Relaxed point defects in Be2Ge2As3P (C2)

Each is one defect in a periodic cell, named by the atoms that it adds and removes. Nearby atoms may have rearranged, and its site needn't be the most stable one. Unless it was free, the lattice is the bulk crystal's, which may come from another functional.

Mo in place of one Ge atom (As18Be12Ge11MoP6, charge +2), loosely relaxed in r2SCAN:
48
Lattice="5.9919 8.0244 -0.0083 5.9919 -8.0244 -0.0083 4.7479 0 -9.5721" pbc="T T T"
Be 14.964 -0.023 -8.97
Be 8.921 -2.659 -8.909
Be 8.986 2.698 -8.94
As 13.207 -1.351 -8.533
As 7.165 1.309 -8.492
As 13.211 3.958 -8.546
Mo 11.285 -5.395 -7.779
Ge 11.308 -0.063 -7.77
Ge 11.327 5.267 -7.784
P 9.552 -6.851 -7.187
P 9.548 -1.5 -7.195
P 9.564 3.839 -7.192
Ge 7.744 -5.407 -6.596
Ge 7.836 5.311 -6.624
Ge 7.782 -0.108 -6.548
As 5.935 3.973 -5.866
As 5.878 -1.404 -5.845
As 11.863 1.28 -5.843
Be 10.141 2.678 -5.454
Be 10.106 -2.67 -5.428
Be 4.171 -0.031 -5.419
As 8.36 -3.909 -4.788
As 8.373 1.445 -4.794
As 8.356 6.816 -4.781
Be 12.562 -0.009 -4.151
Be 6.586 -2.685 -4.128
Be 6.59 2.633 -4.087
As 10.84 4.001 -3.754
As 10.852 -1.401 -3.746
As 4.841 1.291 -3.726
Ge 8.944 -5.426 -2.987
Ge 8.95 -0.106 -2.994
Ge 8.944 5.282 -2.986
P 7.186 -6.862 -2.421
P 7.168 -1.5 -2.415
P 7.187 3.854 -2.411
Ge 5.402 -5.459 -1.865
Ge 5.41 -0.073 -1.819
Ge 5.417 5.261 -1.819
As 3.524 -1.372 -1.061
As 9.508 1.281 -1.071
As 3.506 3.976 -1.065
Be 7.813 -2.622 -0.695
Be 1.764 -0.034 -0.708
Be 7.78 2.658 -0.68
As 5.994 -3.907 -0.042
As 5.982 1.439 -0.012
As 5.996 6.778 -0.017

Mo in place of one Ge atom (As18Be12Ge11MoP6, atomic moments summing to 1.7 μB), relaxed in r2SCAN:
48
Lattice="5.9919 8.0244 -0.0083 5.9919 -8.0244 -0.0083 4.7479 0 -9.5721" pbc="T T T"
Be 8.95 -2.67 -8.925
Be 14.947 -0.017 -8.936
Be 8.958 2.672 -8.93
As 13.208 -1.379 -8.543
As 7.209 1.3 -8.525
As 13.221 3.962 -8.531
Mo 11.285 -5.4 -7.772
Ge 11.316 -0.076 -7.769
Ge 11.323 5.262 -7.77
P 9.535 -6.874 -7.182
P 9.561 -1.521 -7.186
P 9.547 3.839 -7.2
Ge 7.766 -5.444 -6.604
Ge 7.787 -0.087 -6.619
Ge 7.793 5.286 -6.606
As 5.893 -1.39 -5.845
As 11.854 1.289 -5.846
As 5.917 3.98 -5.824
Be 10.126 2.672 -5.466
Be 10.144 -2.687 -5.444
Be 4.173 -0.013 -5.432
As 8.361 -3.918 -4.797
As 8.356 1.433 -4.804
As 8.378 6.806 -4.792
Be 12.572 -0.004 -4.152
Be 6.586 -2.68 -4.138
Be 6.599 2.667 -4.113
As 10.832 3.977 -3.773
As 10.844 -1.388 -3.745
As 4.856 1.302 -3.734
Ge 8.947 -5.425 -2.984
Ge 8.952 -0.071 -2.987
Ge 8.948 5.276 -2.986
P 7.173 -6.853 -2.416
P 7.175 -1.492 -2.418
P 7.195 3.841 -2.395
Ge 5.404 -5.416 -1.839
Ge 5.399 -0.073 -1.819
Ge 5.413 5.263 -1.821
As 3.493 -1.371 -1.055
As 9.516 1.294 -1.059
As 3.512 3.973 -1.058
Be 7.78 -2.649 -0.693
Be 1.763 -0.001 -0.682
Be 7.78 2.668 -0.663
As 5.995 -3.877 -0.049
As 5.994 1.439 -0.008
As 5.99 6.778 -0.009

Mo in place of one Ge atom (As18Be12Ge11MoP6, charge -2), relaxed in r2SCAN:
48
Lattice="5.9919 8.0244 -0.0083 5.9919 -8.0244 -0.0083 4.7479 0 -9.5721" pbc="T T T"
As 10.745 -3.853 -9.568
As 10.737 1.448 -9.57
As 10.724 6.795 -9.563
Be 8.959 -2.664 -8.923
Be 14.932 -0.013 -8.899
Be 8.939 2.666 -8.935
As 13.205 -1.383 -8.532
As 7.179 1.348 -8.544
As 13.22 3.971 -8.515
Mo 11.286 -5.395 -7.761
Ge 11.309 -0.084 -7.755
Ge 11.311 5.263 -7.755
P 9.59 -6.859 -7.202
P 9.578 -1.55 -7.169
P 9.519 3.846 -7.209
Ge 7.803 -0.073 -6.665
Ge 7.772 -5.486 -6.603
Ge 7.744 5.28 -6.561
As 5.9 -1.368 -5.842
As 11.809 1.303 -5.835
As 5.872 3.939 -5.808
Be 10.087 2.686 -5.477
Be 10.158 -2.694 -5.424
Be 4.173 0.011 -5.447
As 8.343 -3.911 -4.796
As 8.326 1.452 -4.8
As 8.384 6.846 -4.79
Be 6.572 -2.665 -4.14
Be 12.56 0.014 -4.146
Be 6.586 2.689 -4.093
As 10.813 3.984 -3.799
As 10.834 -1.377 -3.738
As 4.851 1.324 -3.727
Ge 8.925 -5.413 -2.981
Ge 8.943 -0.033 -2.981
Ge 8.937 5.295 -2.986
P 7.145 -6.835 -2.407
P 7.172 -1.477 -2.414
P 7.19 3.841 -2.375
Ge 5.394 -5.351 -1.817
Ge 5.383 -0.064 -1.814
Ge 5.409 5.278 -1.809
As 3.497 3.987 -1.054
As 3.473 -1.361 -1.037
As 9.518 1.31 -1.039
Be 7.747 -2.639 -0.689
Be 1.761 0.023 -0.67
Be 7.783 2.682 -0.644

Mo in place of one Ge atom (As18Be12Ge11MoP6, charge -1, atomic moments summing to 0.9 μB), relaxed in r2SCAN:
48
Lattice="5.9919 8.0244 -0.0083 5.9919 -8.0244 -0.0083 4.7479 0 -9.5721" pbc="T T T"
As 10.739 1.435 -9.577
As 10.724 6.777 -9.577
Be 8.946 -2.686 -8.933
Be 14.933 -0.014 -8.921
Be 8.946 2.653 -8.931
As 13.202 -1.387 -8.542
As 7.193 1.308 -8.534
As 13.209 3.955 -8.519
Mo 11.291 -5.409 -7.776
Ge 11.308 -0.092 -7.766
Ge 11.307 5.255 -7.765
P 9.571 -6.864 -7.198
P 9.569 -1.555 -7.182
P 9.524 3.834 -7.208
Ge 7.796 -0.1 -6.654
Ge 7.764 -5.481 -6.603
Ge 7.765 5.281 -6.585
As 5.897 -1.388 -5.849
As 11.825 1.286 -5.845
As 5.9 3.944 -5.829
Be 10.097 2.664 -5.479
Be 10.148 -2.715 -5.442
Be 4.184 -0.002 -5.446
As 8.347 -3.929 -4.8
As 8.338 1.417 -4.809
As 8.387 6.822 -4.799
Be 12.564 -0.007 -4.154
Be 6.573 -2.685 -4.144
Be 6.601 2.668 -4.108
As 10.811 3.97 -3.796
As 10.84 -1.401 -3.748
As 4.856 1.305 -3.732
Ge 8.934 -5.431 -2.987
Ge 8.946 -0.074 -2.992
Ge 8.941 5.281 -2.992
P 7.154 -6.853 -2.418
P 7.167 -1.499 -2.419
P 7.192 3.838 -2.389
Ge 5.395 -5.389 -1.843
Ge 5.388 -0.078 -1.816
Ge 5.403 5.257 -1.818
As 3.477 -1.376 -1.051
As 9.517 1.292 -1.066
As 3.497 3.965 -1.056
Be 7.757 -2.656 -0.688
Be 1.753 0.005 -0.679
Be 7.781 2.666 -0.66
As 5.989 -3.888 -0.027

Mo in place of one Ge atom (As18Be12Ge11MoP6, charge +1, atomic moments summing to 0.9 μB), relaxed in r2SCAN:
48
Lattice="5.9919 8.0244 -0.0083 5.9919 -8.0244 -0.0083 4.7479 0 -9.5721" pbc="T T T"
Be 14.953 -0.022 -8.953
Be 8.931 -2.655 -8.912
Be 8.979 2.687 -8.941
As 13.203 -1.362 -8.543
As 7.213 1.32 -8.474
As 13.217 3.96 -8.538
Mo 11.294 -5.401 -7.776
Ge 11.313 -0.064 -7.766
Ge 11.324 5.265 -7.775
P 9.534 -6.836 -7.206
P 9.562 -1.513 -7.183
P 9.55 3.838 -7.197
Ge 7.748 -5.429 -6.599
Ge 7.783 -0.105 -6.587
Ge 7.81 5.301 -6.617
As 5.953 3.945 -5.852
As 5.882 -1.396 -5.839
As 11.848 1.295 -5.843
Be 10.118 2.671 -5.458
Be 10.126 -2.697 -5.449
Be 4.183 -0.007 -5.438
As 8.358 -3.915 -4.794
As 8.357 1.427 -4.791
As 8.377 6.822 -4.802
Be 12.571 -0.006 -4.16
Be 6.578 -2.685 -4.133
Be 6.602 2.643 -4.088
As 10.859 -1.407 -3.757
As 10.825 3.989 -3.767
As 4.851 1.301 -3.729
Ge 8.946 -5.421 -2.986
Ge 8.955 -0.11 -2.99
Ge 8.946 5.293 -2.986
P 7.181 -6.858 -2.424
P 7.163 -1.504 -2.41
P 7.198 3.855 -2.399
Ge 5.402 -5.439 -1.862
Ge 5.401 -0.069 -1.816
Ge 5.413 5.262 -1.822
As 9.519 1.283 -1.071
As 3.509 3.974 -1.059
As 3.5 -1.358 -1.047
Be 7.791 -2.639 -0.684
Be 1.752 0.002 -0.687
Be 7.789 2.66 -0.676
As 5.971 -3.922 -0.034
As 5.998 1.445 -0.009
As 5.992 6.779 -0.013

Mo in place of one Ge atom (As18Be12Ge11MoP6, charge +1, atomic moments summing to 1 μB), relaxed in HSE06:
48
Lattice="5.9919 8.0244 -0.0083 5.9919 -8.0244 -0.0083 4.7479 0 -9.5721" pbc="T T T"
Be 14.953 -0.021 -8.955
Be 8.931 -2.656 -8.912
Be 8.979 2.691 -8.942
As 13.202 -1.36 -8.542
As 7.212 1.329 -8.466
As 13.216 3.96 -8.542
Mo 11.289 -5.401 -7.776
Ge 11.31 -0.06 -7.768
Ge 11.321 5.266 -7.777
P 9.532 -6.831 -7.212
P 9.56 -1.512 -7.185
P 9.553 3.833 -7.195
Ge 7.746 -5.421 -6.597
Ge 7.782 -0.104 -6.577
Ge 7.819 5.303 -6.623
As 5.958 3.94 -5.859
As 5.879 -1.398 -5.84
As 11.85 1.294 -5.843
Be 10.127 -2.696 -5.453
Be 10.123 2.671 -5.452
Be 4.183 -0.005 -5.441
As 8.36 -3.911 -4.793
As 8.36 1.43 -4.787
As 8.376 6.822 -4.803
Be 12.57 -0.007 -4.16
Be 6.578 -2.684 -4.135
Be 6.599 2.64 -4.091
As 10.86 -1.409 -3.757
As 10.826 3.992 -3.761
As 4.848 1.298 -3.73
Ge 8.943 -5.422 -2.987
Ge 8.952 -0.113 -2.991
Ge 8.943 5.297 -2.984
P 7.182 -6.864 -2.421
P 7.161 -1.51 -2.407
P 7.197 3.853 -2.404
Ge 5.403 -5.447 -1.864
Ge 5.405 -0.067 -1.814
Ge 5.415 5.261 -1.822
As 9.517 1.281 -1.073
As 3.509 3.974 -1.061
As 3.504 -1.356 -1.046
Be 7.792 -2.641 -0.678
Be 1.752 0.002 -0.682
Be 7.788 2.661 -0.678
As 5.97 -3.929 -0.03
As 5.997 1.448 -0.01
As 5.991 6.781 -0.015

Mo in place of one Ge atom (As18Be12Ge11MoP6, atomic moments summing to 1.8 μB), relaxed in HSE06:
48
Lattice="5.9919 8.0244 -0.0083 5.9919 -8.0244 -0.0083 4.7479 0 -9.5721" pbc="T T T"
Be 8.951 -2.672 -8.927
Be 14.947 -0.017 -8.937
Be 8.959 2.674 -8.931
As 13.208 -1.378 -8.543
As 7.212 1.301 -8.524
As 13.221 3.962 -8.533
Mo 11.281 -5.404 -7.771
Ge 11.314 -0.076 -7.77
Ge 11.322 5.265 -7.772
P 9.531 -6.876 -7.182
P 9.558 -1.52 -7.188
P 9.55 3.836 -7.198
Ge 7.765 -5.441 -6.602
Ge 7.786 -0.086 -6.613
Ge 7.797 5.285 -6.609
As 5.89 -1.39 -5.845
As 11.854 1.289 -5.847
As 5.915 3.981 -5.824
Be 10.13 2.673 -5.461
Be 10.146 -2.682 -5.445
Be 4.17 -0.012 -5.432
As 8.364 -3.914 -4.798
As 8.359 1.435 -4.802
As 8.376 6.805 -4.793
Be 12.571 -0.004 -4.152
Be 6.586 -2.679 -4.14
Be 6.596 2.665 -4.116
As 10.833 3.979 -3.768
As 10.845 -1.387 -3.743
As 4.852 1.3 -3.734
Ge 8.942 -5.425 -2.986
Ge 8.95 -0.073 -2.988
Ge 8.945 5.277 -2.986
P 7.174 -6.858 -2.413
P 7.175 -1.496 -2.417
P 7.193 3.839 -2.397
Ge 5.406 -5.42 -1.839
Ge 5.404 -0.072 -1.818
Ge 5.414 5.263 -1.821
As 3.499 -1.372 -1.057
As 9.516 1.293 -1.061
As 3.512 3.973 -1.06
Be 7.78 -2.651 -0.691
Be 1.767 -0.002 -0.677
Be 7.78 2.668 -0.665
As 5.997 -3.878 -0.047
As 5.995 1.442 -0.008
As 5.991 6.78 -0.011

Mo in place of one Ge atom (As18Be12Ge11MoP6, charge -1, atomic moments summing to 0.9 μB), relaxed in HSE06:
48
Lattice="5.9919 8.0244 -0.0083 5.9919 -8.0244 -0.0083 4.7479 0 -9.5721" pbc="T T T"
As 10.741 1.436 -9.578
As 10.725 6.781 -9.578
Be 8.949 -2.686 -8.938
Be 14.93 -0.015 -8.92
Be 8.946 2.652 -8.932
As 13.2 -1.389 -8.542
As 7.196 1.306 -8.532
As 13.211 3.954 -8.519
Mo 11.286 -5.413 -7.772
Ge 11.305 -0.092 -7.769
Ge 11.306 5.257 -7.768
P 9.557 -6.867 -7.194
P 9.565 -1.553 -7.184
P 9.527 3.834 -7.207
Ge 7.764 -5.477 -6.601
Ge 7.795 -0.099 -6.65
Ge 7.767 5.279 -6.588
As 5.894 -1.388 -5.85
As 11.828 1.287 -5.848
As 5.901 3.948 -5.826
Be 10.101 2.666 -5.475
Be 10.15 -2.71 -5.442
Be 4.178 -0.002 -5.446
As 8.349 -3.926 -4.802
As 8.341 1.419 -4.808
As 8.385 6.817 -4.8
Be 12.565 -0.006 -4.155
Be 6.573 -2.685 -4.147
Be 6.599 2.671 -4.112
As 10.813 3.97 -3.79
As 10.84 -1.398 -3.745
As 4.854 1.304 -3.734
Ge 8.931 -5.431 -2.988
Ge 8.945 -0.074 -2.992
Ge 8.939 5.281 -2.993
P 7.155 -6.857 -2.417
P 7.168 -1.501 -2.419
P 7.192 3.836 -2.388
Ge 5.399 -5.392 -1.841
Ge 5.393 -0.076 -1.818
Ge 5.405 5.258 -1.816
As 3.482 -1.375 -1.055
As 9.518 1.291 -1.067
As 3.498 3.964 -1.057
Be 7.755 -2.659 -0.688
Be 1.758 0.005 -0.676
Be 7.782 2.665 -0.658
As 5.99 -3.889 -0.028

Mo in place of one Ge atom (As18Be12Ge11MoP6, charge -2), relaxed in HSE06:
48
Lattice="5.9919 8.0244 -0.0083 5.9919 -8.0244 -0.0083 4.7479 0 -9.5721" pbc="T T T"
As 10.749 -3.854 -9.568
As 10.74 1.449 -9.57
As 10.726 6.798 -9.564
Be 8.963 -2.664 -8.929
Be 14.928 -0.012 -8.895
Be 8.938 2.663 -8.935
As 13.202 -1.387 -8.532
As 7.179 1.343 -8.546
As 13.222 3.97 -8.51
Mo 11.281 -5.401 -7.758
Ge 11.306 -0.085 -7.758
Ge 11.309 5.266 -7.757
P 9.576 -6.861 -7.194
P 9.572 -1.547 -7.168
P 9.519 3.846 -7.207
Ge 7.8 -0.069 -6.669
Ge 7.773 -5.485 -6.6
Ge 7.745 5.278 -6.563
As 5.899 -1.366 -5.845
As 11.814 1.304 -5.838
As 5.872 3.946 -5.806
Be 10.09 2.686 -5.474
Be 10.161 -2.687 -5.42
Be 4.165 0.01 -5.445
As 8.347 -3.912 -4.799
As 8.328 1.45 -4.805
As 8.382 6.836 -4.789
Be 6.573 -2.666 -4.146
Be 12.561 0.015 -4.145
Be 6.587 2.695 -4.096
As 10.813 3.981 -3.793
As 10.833 -1.372 -3.731
As 4.85 1.323 -3.729
Ge 8.923 -5.414 -2.982
Ge 8.943 -0.03 -2.982
Ge 8.936 5.292 -2.987
P 7.145 -6.836 -2.405
P 7.174 -1.476 -2.419
P 7.189 3.843 -2.371
Ge 5.399 -5.349 -1.813
Ge 5.389 -0.061 -1.815
Ge 5.407 5.279 -1.805
As 9.486 -4.039 -1.063
As 3.479 -1.362 -1.046
As 9.522 1.311 -1.041
Be 7.743 -2.639 -0.692
Be 1.768 0.021 -0.668
Be 7.785 2.683 -0.641

Mo in place of one Ge atom (As18Be12Ge11MoP6, charge +2), loosely relaxed in HSE06:
48
Lattice="5.9919 8.0244 -0.0083 5.9919 -8.0244 -0.0083 4.7479 0 -9.5721" pbc="T T T"
Be 14.966 -0.022 -8.972
Be 8.921 -2.659 -8.907
Be 8.983 2.702 -8.941
As 13.207 -1.349 -8.533
As 7.15 1.322 -8.485
As 13.211 3.958 -8.549
Mo 11.277 -5.395 -7.778
Ge 11.307 -0.059 -7.77
Ge 11.323 5.266 -7.785
P 9.561 -6.845 -7.192
P 9.549 -1.5 -7.196
P 9.565 3.831 -7.189
Ge 7.751 -5.403 -6.598
Ge 7.84 5.308 -6.628
Ge 7.781 -0.104 -6.547
As 5.93 3.963 -5.883
As 5.877 -1.405 -5.846
As 11.867 1.283 -5.845
Be 10.106 -2.671 -5.433
Be 4.173 -0.028 -5.421
Be 10.143 2.677 -5.447
As 8.361 -3.906 -4.788
As 8.371 1.448 -4.792
As 8.358 6.817 -4.784
Be 12.562 -0.009 -4.155
Be 6.585 -2.686 -4.129
Be 6.586 2.63 -4.091
As 10.852 -1.403 -3.749
As 4.839 1.288 -3.726
As 10.841 4.001 -3.747
Ge 8.942 -5.426 -2.988
Ge 8.948 -0.108 -2.996
Ge 8.94 5.284 -2.985
P 7.189 -6.87 -2.42
P 7.166 -1.505 -2.414
P 7.185 3.85 -2.416
Ge 5.407 -5.467 -1.859
Ge 5.413 -0.071 -1.815
Ge 5.418 5.262 -1.821
As 3.525 -1.371 -1.058
As 9.506 1.28 -1.07
As 3.506 3.977 -1.066
Be 7.815 -2.621 -0.691
Be 1.762 -0.033 -0.704
Be 7.778 2.66 -0.682
As 6.004 -3.917 -0.025
As 5.982 1.445 -0.01
As 5.996 6.779 -0.018
